Relaxed point defects in Al2BeSiN4 (Pmn21)

Each is one defect in a periodic cell, named by the atoms that it adds and removes. Nearby atoms may have rearranged, and its site needn't be the most stable one. Unless it was free, the lattice is the bulk crystal's, which may come from another functional.

One interstitial Co atom (Al32Be16CoN64Si16, charge +3), loosely relaxed in r2SCAN:
129
Lattice="-5.9988 0 9.6467 5.9988 0 9.6467 -5.9988 10.3766 0" pbc="T T T"
N -2.979 4.37 1.755
N -6.014 9.614 1.768
N -1.458 1.662 1.86
N -4.531 6.871 1.938
Al -1.451 3.462 2.32
Al -4.499 8.741 2.325
Si 0.002 0.849 2.405
Be -3.001 6.004 2.362
N -2.985 0.77 4.196
N 0.014 0.809 4.151
N -1.381 3.457 4.231
N -5.971 5.978 4.227
N -4.459 8.845 4.222
N -4.32 3.51 4.294
N -3.051 5.915 4.276
N -7.529 8.708 4.291
Al -4.501 7.14 4.633
Si -2.76 4.225 4.726
Al -1.471 1.651 4.806
Al 1.503 1.704 4.804
Be 0.061 4.359 4.837
Al -1.486 6.912 4.847
Be -6.014 9.595 4.825
Si -2.974 9.583 4.814
Co -4.556 5.135 5.444
N -3.048 4.368 6.512
N -5.983 4.435 6.592
N -0.016 4.413 6.62
N -4.567 6.799 6.602
N -9.003 9.56 6.578
N -5.999 9.598 6.601
N -3.001 9.551 6.558
N -4.544 1.654 6.699
N -1.462 1.677 6.696
N 1.459 1.675 6.698
N -7.486 6.875 6.714
N -1.466 6.858 6.726
Si 0.007 0.845 7.24
Al -1.478 3.464 7.249
Al 1.487 3.477 7.237
Al -7.504 8.698 7.238
Al -4.499 8.697 7.212
Al -1.497 8.681 7.238
Be -2.994 0.809 7.254
Be 2.983 0.821 7.252
Al -4.501 3.387 7.3
Be -2.922 6.045 7.293
Si 0.003 6.03 7.261
Si -6.072 6.084 7.293
N -5.994 0.81 8.981
N -2.998 0.773 9.015
N 0.002 0.811 8.984
N 2.996 0.76 9.014
N -9.001 5.963 9.04
N -6.002 6.016 8.998
N -3.003 5.959 9.024
N 0.002 5.998 9.012
N -7.527 3.513 9.113
N -4.46 3.507 9.134
N -1.552 3.512 9.119
N 1.544 3.508 9.13
N -10.454 8.697 9.136
N -7.533 8.699 9.122
N -4.456 8.675 9.09
N -1.541 8.69 9.124
Al -1.501 1.686 9.634
Al 1.506 1.687 9.636
Al 4.496 1.677 9.621
Si 3.002 4.341 9.644
Al 1.504 6.892 9.643
Si -8.988 9.536 9.645
Si -3.001 9.52 9.646
Al -4.495 1.678 9.653
Si -3.001 4.343 9.664
Be -5.991 4.363 9.671
Be 0.009 4.359 9.661
Al -7.516 6.9 9.658
Al -4.492 6.891 9.664
Al -1.498 6.888 9.653
Be -6.002 9.548 9.662
Be -0.009 9.553 9.657
N -5.981 4.43 11.418
N -3 4.381 11.403
N -8.978 9.583 11.387
N -5.993 9.605 11.437
N -3.006 9.552 11.392
N -4.537 1.68 11.533
N -1.45 1.678 11.523
N 1.47 1.675 11.538
N 0.008 4.404 11.462
N -4.544 6.868 11.545
N -7.479 6.857 11.557
N -1.443 6.856 11.57
Al -4.501 3.489 12.044
Al -1.511 3.474 12.018
Al 1.516 3.478 12.011
Si 0.007 6.017 12.041
Al -7.492 8.687 12.044
Al -1.498 8.689 12.042
Be -2.988 0.84 12.068
Si 0.005 0.847 12.06
Be 3.005 0.816 12.062
Si -6.002 6.036 12.071
Be -3.011 6.01 12.09
Al -4.503 8.682 12.058
N -2.983 0.808 13.841
N 0.006 0.827 13.811
N -6.017 6 13.822
N -4.474 3.52 13.94
N -1.61 3.501 13.923
N -3.005 5.964 13.863
N -7.553 8.7 13.938
N -4.459 8.703 13.949
Al -1.497 1.69 14.461
Al 1.518 1.664 14.469
Si -3.058 4.349 14.483
Be -0.397 4.384 14.487
Al -4.512 6.899 14.47
Al -1.548 6.928 14.482
Si -3.002 9.529 14.478
Be -5.988 9.553 14.494
N -3.002 4.372 16.23
N -1.451 1.674 16.346
N -6.002 9.592 16.262
N -4.549 6.859 16.365
Si -0.004 0.826 16.889
Al -1.537 3.45 16.888
Be -3.034 6.017 16.914
Al -4.503 8.674 16.885

One interstitial Co atom (Al32Be16CoN64Si16, charge +1, atomic moments summing to 2 μB), loosely relaxed in r2SCAN:
129
Lattice="-5.9988 0 9.6467 5.9988 0 9.6467 -5.9988 10.3766 0" pbc="T T T"
N -2.995 4.367 1.753
N -5.998 9.609 1.809
N -1.461 1.678 1.875
N -4.534 6.86 1.904
Si 0.001 0.868 2.391
Al -1.493 3.484 2.4
Be -2.959 5.992 2.407
Al -4.498 8.679 2.394
N 0.001 0.877 4.144
N -2.996 0.769 4.215
N -2.915 5.909 4.169
N -5.997 5.999 4.177
N -4.448 3.512 4.303
N -1.526 3.495 4.295
N -7.566 8.685 4.291
N -4.429 8.684 4.292
Al -4.365 6.787 4.726
Al -1.513 1.711 4.829
Al 1.515 1.711 4.828
Si -2.972 4.308 4.832
Be 0.001 4.354 4.845
Al -1.472 6.884 4.826
Si -2.977 9.531 4.844
Be -5.998 9.754 4.757
Co -5.997 7.945 5.589
N -5.998 4.408 6.615
N -2.992 4.374 6.578
N 0.001 4.418 6.624
N -9.011 9.568 6.59
N -2.985 9.567 6.59
N -4.539 1.677 6.713
N -1.46 1.687 6.718
N 1.462 1.687 6.718
N -7.476 6.858 6.697
N -4.52 6.858 6.697
N -1.454 6.865 6.717
N -5.998 9.655 6.668
Al -4.497 3.486 7.227
Al -1.493 3.494 7.241
Al 1.495 3.494 7.241
Al -1.487 8.677 7.244
Be -3.005 0.834 7.264
Be 3.008 0.834 7.264
Si 0.001 0.886 7.272
Si -5.998 6.008 7.255
Be -2.965 6.006 7.261
Si 0.001 6.033 7.256
Al -7.541 8.708 7.293
Al -4.456 8.708 7.294
N -5.998 0.814 8.996
N -2.996 0.773 9.035
N 0.001 0.828 9.012
N 2.998 0.773 9.035
N -8.999 5.96 9.031
N -5.998 6.01 8.99
N -2.997 5.96 9.031
N 0.001 6.004 9.004
N -7.538 3.515 9.116
N -4.458 3.515 9.116
N -1.54 3.513 9.129
N 1.541 3.513 9.129
N -10.456 8.699 9.137
N -1.54 8.698 9.137
N -7.542 8.701 9.152
N -4.454 8.702 9.152
Al -4.493 1.704 9.631
Al 4.496 1.704 9.631
Al -7.502 6.884 9.646
Al -4.494 6.884 9.647
Al -1.503 6.885 9.65
Al 1.505 6.885 9.65
Al -1.505 1.704 9.655
Al 1.507 1.704 9.655
Si -3 4.338 9.654
Si 3.002 4.338 9.654
Be -5.998 4.358 9.665
Be 0.001 4.36 9.674
Si -9.004 9.538 9.672
Si -2.992 9.537 9.672
Be -5.998 9.562 9.689
Be 0.001 9.554 9.671
N -5.998 4.415 11.438
N -3.003 4.367 11.4
N -8.996 9.564 11.416
N -3 9.564 11.416
N -4.535 1.678 11.521
N -1.459 1.676 11.545
N 1.461 1.676 11.545
N 0.001 4.412 11.45
N -7.452 6.863 11.531
N -4.543 6.863 11.531
N -5.998 9.606 11.452
N -1.462 6.861 11.551
Al -4.505 3.484 12.047
Al -1.499 8.679 12.041
Be -2.997 0.826 12.084
Si 0.001 0.848 12.076
Be 3 0.827 12.084
Al -1.5 3.487 12.054
Al 1.501 3.486 12.054
Si -5.998 6.03 12.066
Be -3.038 5.992 12.054
Si 0.001 6.03 12.06
Al -7.492 8.675 12.055
Al -4.503 8.675 12.056
N 0.001 0.813 13.825
N -3.081 5.908 13.816
N -5.997 5.991 13.814
N -3.001 0.769 13.862
N -4.472 3.496 13.942
N -1.549 3.511 13.949
N -7.532 8.691 13.951
N -4.464 8.692 13.951
Al -1.632 6.788 14.372
Al -1.5 1.697 14.468
Al 1.502 1.697 14.467
Si -3.025 4.308 14.479
Be 0.001 4.349 14.5
Al -4.524 6.885 14.472
Si -3.02 9.531 14.491
Be -5.998 9.554 14.499
N -3.005 4.374 16.224
N -5.998 9.604 16.272
N -1.457 1.677 16.36
N -4.542 6.865 16.363
Si 0.001 0.848 16.895
Al -1.5 3.487 16.873
Be -3.032 6.006 16.908
Al -4.51 8.677 16.891

One interstitial Co atom (Al32Be16CoN64Si16, charge -1), loosely relaxed in r2SCAN:
129
Lattice="-5.9988 0 9.6467 5.9988 0 9.6467 -5.9988 10.3766 0" pbc="T T T"
N -3.002 4.341 1.728
N -6.011 9.601 1.767
N -1.463 1.667 1.867
N -4.545 6.855 1.865
Si -0.006 0.837 2.402
Al -1.497 3.478 2.389
Be -3.009 5.982 2.397
Al -4.507 8.68 2.359
N -0.01 0.816 4.144
N -3.019 5.89 4.119
N -6.002 5.989 4.139
N -3.006 0.757 4.195
N -4.501 8.745 4.211
N -4.462 3.484 4.291
N -1.536 3.488 4.275
N -7.549 8.683 4.285
Al -1.508 1.685 4.799
Al 1.504 1.676 4.798
Si -2.997 4.317 4.806
Be -0.009 4.357 4.827
Al -4.49 6.931 4.775
Al -1.581 6.91 4.811
Be -5.999 9.549 4.815
Si -3.014 9.477 4.821
N -2.962 4.248 6.563
N -5.998 4.418 6.603
N 0.022 4.379 6.61
N -4.939 7.09 6.6
Co -3.098 7.326 6.561
N -9.021 9.551 6.561
N -6.054 9.657 6.59
N -3.031 9.674 6.554
N -4.552 1.664 6.7
N -1.475 1.657 6.69
N 1.442 1.679 6.695
N -7.585 6.829 6.702
N -1.309 6.822 6.739
Be -3.011 0.811 7.235
Si -0.022 0.863 7.227
Be 2.989 0.853 7.24
Al -1.458 3.425 7.223
Al -4.509 3.477 7.22
Al 1.512 3.467 7.213
Si 0.067 5.995 7.25
Si -6.093 6.05 7.217
Al -7.508 8.654 7.188
Al -1.521 8.717 7.254
Al -4.578 8.796 7.267
Be -2.695 5.68 7.375
N -6.004 0.804 8.975
N -3.003 0.758 9.008
N -0.003 0.812 8.978
N 2.996 0.769 9.026
N -8.997 5.94 9.022
N -6.009 5.984 8.97
N 0.03 5.969 9.001
N -7.536 3.498 9.098
N -4.454 3.493 9.115
N -1.531 3.48 9.118
N 1.546 3.492 9.104
N -2.96 5.896 9.056
N -10.462 8.683 9.099
N -7.538 8.687 9.09
N -1.535 8.706 9.144
N -4.479 8.719 9.151
Al -4.5 1.681 9.623
Al -1.506 1.674 9.637
Al 1.499 1.689 9.633
Al 4.495 1.692 9.624
Si 3.002 4.322 9.635
Al -7.501 6.876 9.62
Al -4.484 6.871 9.573
Al -1.479 6.877 9.621
Al 1.516 6.873 9.632
Si -8.998 9.512 9.622
Si -2.99 4.291 9.678
Be 0.013 4.342 9.668
Be -6 4.357 9.652
Be -6.003 9.547 9.667
Si -3.003 9.528 9.66
Be -0.012 9.546 9.659
N -2.998 4.334 11.414
N -6.001 4.404 11.425
N 0.001 4.395 11.43
N -8.998 9.552 11.363
N -6.001 9.599 11.423
N -3.003 9.552 11.406
N -4.547 1.662 11.511
N -1.458 1.661 11.522
N 1.454 1.663 11.523
N -4.541 6.843 11.494
N -7.46 6.857 11.502
N -1.458 6.851 11.513
Al -4.512 3.468 12.046
Al 1.498 3.474 12.047
Si -6.007 6.028 12.05
Al -7.499 8.67 12.022
Al -4.51 8.653 12.026
Al -1.497 8.661 12.039
Be -3.003 0.805 12.072
Si -0.002 0.833 12.061
Be 2.994 0.812 12.071
Al -1.489 3.467 12.056
Be -3.004 5.995 12.061
Si -0.002 6.019 12.052
N -3.003 0.755 13.824
N -0.001 0.807 13.805
N -3.011 5.942 13.829
N -6.032 6.004 13.799
N -4.464 3.495 13.93
N -1.541 3.495 13.939
N -7.512 8.724 13.888
N -4.466 8.68 13.924
Al -1.516 1.675 14.448
Al -4.515 6.867 14.448
Al 1.497 1.683 14.457
Si -3.004 4.325 14.461
Be 0.006 4.364 14.477
Al -1.506 6.867 14.455
Be -6.018 9.535 14.462
Si -3.01 9.51 14.461
N -2.999 4.349 16.209
N -1.456 1.679 16.342
N -4.505 6.836 16.344
N -6.013 9.597 16.252
Si -0.007 0.839 16.873
Al -1.49 3.483 16.851
Be -3.019 6.004 16.881
Al -4.518 8.651 16.85

One interstitial Co atom (Al32Be16CoN64Si16, charge -3), loosely relaxed in r2SCAN:
129
Lattice="-5.9988 0 9.6467 5.9988 0 9.6467 -5.9988 10.3766 0" pbc="T T T"
N -3.004 4.36 1.733
N -6.029 9.631 1.735
N -4.549 6.874 1.839
N -1.46 1.696 1.892
Al -4.523 8.708 2.337
Si -0.008 0.848 2.418
Al -1.507 3.5 2.424
Be -2.999 6.006 2.404
N -2.978 5.9 4.105
N -4.6 8.774 4.146
N -2.998 0.777 4.203
N -0.015 0.834 4.159
N -5.966 6.018 4.154
N -4.463 3.51 4.296
N -1.543 3.503 4.31
N -7.55 8.694 4.274
Al -1.482 7.031 4.725
Al 1.545 1.635 4.815
Al -1.499 1.702 4.822
Si -3.002 4.357 4.831
Be -0.013 4.378 4.836
Al -4.416 7.003 4.775
Be -5.979 9.551 4.794
Si -2.987 9.213 4.988
Co -2.913 7.243 6.36
N -3.034 4.276 6.585
N -6.035 4.38 6.612
N -0.005 4.426 6.61
N -1.024 7.065 6.557
N -8.984 9.553 6.564
N -5.952 9.592 6.606
N -2.984 9.923 6.649
N -4.532 1.67 6.703
N -1.452 1.667 6.71
N 1.428 1.736 6.709
N -7.475 6.843 6.702
N -4.644 6.734 6.821
Be -2.997 0.823 7.233
Si 0.019 0.839 7.223
Al -4.54 3.457 7.236
Al -1.497 3.491 7.229
Al 1.479 3.51 7.208
Si 0.095 6.055 7.215
Al -7.457 8.664 7.195
Al -4.341 8.705 7.191
Al -1.564 8.766 7.179
Be 3.003 0.995 7.288
Si -6.048 5.985 7.273
Be -3.333 5.736 7.474
N -6.008 0.834 8.978
N -3.003 0.774 9.002
N 0.005 0.826 8.974
N -9.011 5.958 9.022
N -6.06 5.97 9.03
N -0.002 5.992 8.971
N 2.996 0.829 9.073
N -7.555 3.516 9.113
N -4.478 3.483 9.135
N -1.556 3.5 9.129
N 1.525 3.527 9.107
N -3.059 5.892 9.137
N -10.469 8.702 9.078
N -7.541 8.697 9.088
N -4.461 8.725 9.121
N -1.537 8.737 9.119
Al -1.539 6.895 9.539
Al -4.502 1.678 9.644
Al -1.503 1.685 9.628
Al 1.491 1.723 9.642
Si 2.988 4.344 9.642
Al -7.529 6.892 9.633
Al -4.537 6.901 9.602
Al 1.486 6.894 9.609
Si -9.006 9.525 9.603
Be -5.96 9.569 9.634
Si -3 9.554 9.637
Be -0.036 9.566 9.635
Al 4.499 1.718 9.652
Si -3.024 4.293 9.709
Be -6.024 4.356 9.686
Be -0.011 4.375 9.664
N -9.006 9.562 11.334
N -3.007 4.328 11.443
N -6.004 4.404 11.442
N -0.008 4.418 11.438
N -5.967 9.638 11.374
N -3.001 9.575 11.397
N -4.552 1.668 11.526
N -1.45 1.674 11.512
N 1.459 1.702 11.528
N -7.456 6.878 11.503
N -4.548 6.873 11.507
N -1.462 6.863 11.485
Si -5.998 6.039 12.046
Al -7.478 8.723 11.973
Al -4.506 8.683 12.033
Al -1.498 8.672 12.02
Be -3.003 0.782 12.127
Be 2.999 0.832 12.072
Si 0.006 0.857 12.055
Al -4.517 3.465 12.079
Al -1.492 3.468 12.07
Al 1.493 3.506 12.061
Be -3 6.009 12.059
Si -0.002 6.051 12.052
N -2.999 0.703 13.837
N 0.019 0.851 13.792
N -5.989 5.992 13.772
N -2.99 5.952 13.833
N -7.386 8.811 13.771
N -1.542 3.493 13.945
N -4.441 8.698 13.928
N -4.462 3.49 13.954
Be -6.005 9.569 14.441
Al -1.542 1.637 14.459
Al 1.503 1.709 14.462
Si -3 4.328 14.464
Be 0.004 4.371 14.488
Al -4.503 6.882 14.458
Al -1.481 6.879 14.452
Si -2.994 9.525 14.463
N -3.006 4.371 16.215
N -5.992 9.66 16.235
N -1.427 1.737 16.355
N -4.401 6.838 16.352
Al -4.531 8.668 16.821
Si -0.002 0.867 16.872
Al -1.515 3.494 16.866
Be -2.973 6.024 16.879

One interstitial Co atom (Al32Be16CoN64Si16, charge -2, atomic moments summing to 0.6 μB), loosely relaxed in r2SCAN:
129
Lattice="-5.9988 0 9.6467 5.9988 0 9.6467 -5.9988 10.3766 0" pbc="T T T"
N -3 4.337 1.72
N -6.025 9.612 1.744
N -1.463 1.676 1.873
N -4.548 6.859 1.853
Al -4.519 8.693 2.337
Si -0.009 0.838 2.405
Al -1.498 3.483 2.4
Be -3.001 5.979 2.388
N -0.018 0.825 4.144
N -3.02 5.872 4.085
N -6 5.983 4.134
N -3.006 0.76 4.199
N -4.573 8.772 4.158
N -4.462 3.484 4.3
N -1.537 3.488 4.284
N -7.556 8.681 4.284
Al -4.48 6.973 4.743
Al 1.525 1.636 4.804
Al -1.507 1.689 4.806
Si -2.997 4.328 4.811
Be -0.013 4.359 4.832
Al -1.611 6.957 4.796
Be -5.999 9.548 4.799
Si -3.011 9.302 4.902
Co -3.105 7.298 6.468
N -2.966 4.269 6.572
N -5.997 4.42 6.605
N 0.021 4.378 6.611
N -4.957 7.088 6.578
N -9.021 9.547 6.562
N -6.04 9.654 6.591
N -3.034 9.779 6.615
N -4.551 1.663 6.705
N -1.477 1.66 6.696
N 1.43 1.698 6.702
N -7.591 6.828 6.701
N -1.332 6.791 6.771
Be -3.01 0.811 7.234
Si -0.018 0.861 7.226
Al -1.465 3.436 7.227
Al -4.506 3.482 7.223
Al 1.508 3.473 7.21
Si -6.091 6.053 7.212
Al -7.496 8.655 7.182
Al -1.58 8.709 7.235
Al -4.533 8.786 7.249
Be 2.988 0.908 7.265
Si 0.054 5.991 7.256
Be -2.681 5.713 7.423
N -6.005 0.809 8.974
N -3.001 0.76 9.006
N 0 0.817 8.978
N -8.994 5.942 9.018
N -6.002 5.981 8.967
N 0.04 5.963 9.01
N 2.997 0.791 9.05
N -7.531 3.505 9.097
N -4.45 3.489 9.122
N -1.529 3.474 9.125
N 1.546 3.497 9.103
N -2.949 5.885 9.097
N -10.462 8.683 9.093
N -7.536 8.687 9.084
N -4.476 8.723 9.148
N -1.539 8.709 9.139
Al -4.5 1.676 9.628
Al -1.504 1.668 9.644
Al 1.497 1.698 9.642
Al 4.499 1.701 9.632
Si 3.005 4.324 9.631
Al -7.494 6.876 9.61
Al -4.473 6.874 9.56
Al -1.472 6.881 9.618
Al 1.519 6.874 9.627
Si -8.997 9.512 9.611
Be -0.027 9.552 9.648
Si -2.985 4.283 9.694
Be 0.016 4.341 9.674
Be -5.997 4.358 9.656
Si -3.003 9.536 9.657
Be -5.988 9.552 9.655
N -8.997 9.545 11.346
N -2.998 4.321 11.429
N -5.997 4.401 11.431
N 0 4.391 11.435
N -5.985 9.609 11.399
N -3.002 9.557 11.406
N -4.548 1.657 11.515
N -1.457 1.654 11.528
N 1.455 1.672 11.53
N -4.541 6.844 11.491
N -7.455 6.856 11.488
N -1.457 6.853 11.514
Si -0.001 6.021 12.049
Al -7.485 8.68 11.997
Al -4.508 8.655 12.024
Al -1.497 8.664 12.038
Be -3.001 0.773 12.109
Si 0.002 0.832 12.062
Be 2.995 0.815 12.073
Al -4.512 3.457 12.061
Al -1.488 3.456 12.07
Al 1.501 3.479 12.057
Si -6.007 6.03 12.052
Be -3.005 5.993 12.061
N -3.003 0.685 13.844
N 0.007 0.815 13.803
N -3.013 5.937 13.83
N -6.043 6.004 13.801
N -7.436 8.745 13.828
N -4.461 3.479 13.94
N -1.544 3.478 13.948
N -4.458 8.677 13.922
Al -4.523 6.863 14.447
Be -6.016 9.535 14.445
Al -1.537 1.635 14.454
Al 1.496 1.686 14.463
Si -3.004 4.316 14.462
Be 0.01 4.364 14.477
Al -1.501 6.865 14.453
Si -3.01 9.51 14.461
N -3 4.352 16.211
N -1.447 1.696 16.35
N -4.516 6.834 16.344
N -6.031 9.589 16.253
Al -1.487 3.489 16.847
Al -4.531 8.652 16.845
Si -0.013 0.833 16.871
Be -3.023 6.007 16.876

One interstitial Co atom (Al32Be16CoN64Si16, atomic moments summing to 1 μB), loosely relaxed in r2SCAN:
129
Lattice="-5.9988 0 9.6467 5.9988 0 9.6467 -5.9988 10.3766 0" pbc="T T T"
N -3.002 4.364 1.737
N -6.006 9.614 1.778
N -1.461 1.68 1.876
N -4.543 6.87 1.866
Si -0.006 0.85 2.414
Al -1.502 3.49 2.4
Be -3.002 6.002 2.401
Al -4.509 8.687 2.37
N -2.985 5.934 4.15
N -5.988 6.01 4.149
N -2.998 0.776 4.194
N -0.008 0.824 4.159
N -4.495 8.733 4.243
N -4.464 3.514 4.283
N -1.546 3.513 4.298
N -7.541 8.696 4.279
Al -1.45 6.922 4.699
Al -1.506 1.705 4.811
Al 1.506 1.689 4.805
Si -3.007 4.344 4.815
Be 0.003 4.367 4.831
Al -4.472 6.919 4.77
Si -3.003 9.499 4.8
Be -6.004 9.557 4.813
Co -2.85 7.415 6.474
N -3.041 4.348 6.58
N -6.022 4.403 6.613
N 0.008 4.426 6.604
N -1.074 7.054 6.565
N -8.988 9.577 6.561
N -6.024 9.624 6.603
N -3.004 9.564 6.566
N -4.528 1.687 6.688
N -1.462 1.701 6.702
N 1.457 1.673 6.699
N -7.493 6.86 6.697
N -4.685 6.867 6.715
Be -2.995 0.836 7.238
Be 2.992 0.836 7.249
Si -0.013 0.866 7.231
Al -4.537 3.457 7.223
Al -1.498 3.515 7.224
Al 1.496 3.484 7.21
Si -6.076 6.016 7.248
Si 0.107 6.05 7.218
Al -7.508 8.674 7.21
Al -4.569 8.731 7.275
Al -1.378 8.804 7.296
Be -3.348 5.769 7.425
N -5.999 0.824 8.978
N -3.002 0.777 9.01
N -0.003 0.82 8.978
N 2.997 0.772 9.02
N -9.001 5.955 9.027
N -6.025 5.994 8.995
N 0.006 6.002 8.967
N -7.549 3.505 9.106
N -4.469 3.501 9.116
N -1.551 3.515 9.116
N 1.535 3.511 9.103
N -3.047 5.926 9.068
N -10.463 8.702 9.097
N -7.542 8.698 9.106
N -4.471 8.711 9.141
N -1.526 8.721 9.153
Al -4.498 1.693 9.64
Al -1.506 1.7 9.627
Al 1.499 1.704 9.627
Al 4.495 1.701 9.633
Si 2.994 4.336 9.64
Al -7.518 6.888 9.638
Al -4.528 6.894 9.648
Al -1.513 6.879 9.594
Al 1.501 6.89 9.625
Si -9.004 9.533 9.627
Si -3.013 4.308 9.683
Be -6.015 4.352 9.662
Be -0.002 4.367 9.653
Si -3.003 9.538 9.664
Be -6.002 9.565 9.666
Be 0.005 9.563 9.675
N -6.001 4.405 11.425
N -3.005 4.352 11.417
N -0.004 4.416 11.425
N -9.006 9.567 11.368
N -5.99 9.616 11.417
N -3.004 9.565 11.404
N -4.544 1.673 11.526
N -1.459 1.676 11.517
N 1.46 1.682 11.517
N -7.449 6.869 11.523
N -4.537 6.868 11.522
N -1.463 6.859 11.5
Al -1.492 3.481 12.05
Al 1.493 3.492 12.037
Si -5.986 6.026 12.04
Si -0.004 6.037 12.046
Al -7.494 8.699 12
Al -4.506 8.679 12.046
Al -1.498 8.671 12.029
Be -3.002 0.821 12.07
Be 2.999 0.829 12.071
Si 0.002 0.854 12.051
Al -4.511 3.477 12.058
Be -2.994 6.007 12.067
N -3.002 0.765 13.839
N 0.007 0.828 13.795
N -5.964 5.983 13.772
N -2.988 5.951 13.831
N -4.459 3.503 13.941
N -1.537 3.506 13.936
N -7.515 8.749 13.863
N -4.456 8.698 13.936
Al -1.506 1.689 14.446
Al 1.505 1.705 14.443
Al -1.498 6.884 14.447
Si -2.997 4.335 14.466
Be -0.002 4.366 14.475
Al -4.48 6.881 14.453
Si -2.996 9.532 14.46
Be -5.996 9.566 14.46
N -3.001 4.362 16.213
N -5.939 9.666 16.238
N -1.457 1.671 16.343
N -4.418 6.848 16.35
Al -4.479 8.672 16.842
Si 0.023 0.88 16.876
Al -1.516 3.474 16.862
Be -2.981 6.015 16.888

One interstitial Co atom (Al32Be16CoN64Si16, charge +2, atomic moments summing to 1 μB), loosely relaxed in r2SCAN:
129
Lattice="-5.9988 0 9.6467 5.9988 0 9.6467 -5.9988 10.3766 0" pbc="T T T"
N -2.995 4.37 1.749
N -5.998 9.615 1.811
N -1.462 1.679 1.877
N -4.533 6.859 1.911
Si 0.001 0.874 2.391
Al -1.492 3.484 2.397
Be -2.947 5.986 2.401
Al -4.511 8.68 2.393
N 0.001 0.889 4.146
N -2.987 0.758 4.219
N -2.905 5.9 4.165
N -5.997 5.981 4.157
N -4.446 3.508 4.305
N -1.525 3.496 4.295
N -7.514 8.671 4.324
N -4.482 8.671 4.324
Al -4.367 6.757 4.677
Al -1.514 1.716 4.828
Al 1.517 1.716 4.828
Si -2.969 4.303 4.829
Be 0.001 4.355 4.843
Al -1.471 6.881 4.826
Be -5.998 9.796 4.781
Si -2.986 9.529 4.862
Co -5.998 7.949 5.528
N -5.998 4.417 6.612
N -2.994 4.387 6.579
N 0.001 4.417 6.624
N -7.375 6.944 6.622
N -4.62 6.944 6.622
N -9.009 9.569 6.599
N -2.988 9.569 6.6
N -4.537 1.677 6.713
N -1.461 1.687 6.717
N 1.463 1.687 6.717
N -1.453 6.864 6.72
N -5.998 9.654 6.664
Al -4.498 3.484 7.227
Al -1.491 3.49 7.242
Al 1.493 3.49 7.242
Be -3.01 0.84 7.271
Be 3.012 0.84 7.271
Si 0.001 0.898 7.277
Si -5.998 6.008 7.252
Be -2.879 5.975 7.272
Si 0.001 6.027 7.262
Al -7.538 8.741 7.315
Al -4.459 8.74 7.315
Al -1.487 8.681 7.251
N -5.998 0.814 8.996
N -2.997 0.772 9.04
N 0.001 0.826 9.014
N 2.999 0.771 9.04
N -8.993 5.964 9.014
N -5.998 6.015 8.976
N -3.002 5.964 9.014
N 0.001 6.005 9.009
N -7.534 3.517 9.112
N -4.461 3.517 9.113
N -1.542 3.513 9.127
N 1.543 3.514 9.127
N -10.458 8.699 9.143
N -1.538 8.698 9.143
N -7.544 8.702 9.163
N -4.452 8.702 9.163
Al -4.494 1.705 9.633
Al 4.497 1.705 9.633
Al -1.507 1.703 9.659
Al 1.509 1.703 9.659
Si -3.003 4.334 9.652
Si 3.006 4.334 9.652
Be -5.998 4.352 9.665
Be 0.001 4.354 9.67
Al -7.499 6.885 9.652
Al -4.497 6.886 9.652
Al -1.504 6.888 9.653
Al 1.506 6.888 9.653
Si -9.01 9.539 9.683
Si -2.986 9.539 9.683
Be -5.998 9.563 9.703
Be 0.001 9.558 9.671
N -5.998 4.414 11.435
N -3.003 4.37 11.396
N 0.001 4.402 11.443
N -9.004 9.558 11.429
N -2.992 9.559 11.429
N -4.534 1.679 11.523
N -1.46 1.67 11.549
N 1.462 1.67 11.549
N -7.452 6.86 11.531
N -4.543 6.86 11.531
N -5.998 9.6 11.461
N -1.463 6.86 11.558
Al -4.505 3.484 12.044
Be -3.05 5.986 12.048
Si 0.001 6.016 12.04
Al -1.486 8.68 12.04
Be -3.001 0.824 12.086
Si 0.001 0.844 12.08
Be 3.004 0.824 12.086
Al -1.502 3.48 12.052
Al 1.504 3.48 12.052
Si -5.998 6.027 12.067
Al -7.496 8.673 12.06
Al -4.5 8.672 12.06
N 0.001 0.805 13.829
N -3.091 5.9 13.812
N -5.998 5.993 13.814
N -3.01 0.757 13.866
N -4.472 3.496 13.942
N -1.551 3.507 13.951
N -7.556 8.683 13.956
N -4.44 8.683 13.956
Al -1.629 6.756 14.323
Al -1.502 1.689 14.466
Al 1.504 1.69 14.466
Si -3.028 4.302 14.476
Be 0.001 4.33 14.496
Al -4.525 6.881 14.472
Si -3.011 9.53 14.508
Be -5.998 9.558 14.507
N -3.003 4.388 16.226
N -5.998 9.603 16.273
N -1.459 1.678 16.36
N -4.543 6.864 16.367
Si 0.001 0.85 16.896
Al -1.499 3.485 16.873
Be -3.117 5.975 16.919
Al -4.51 8.681 16.898
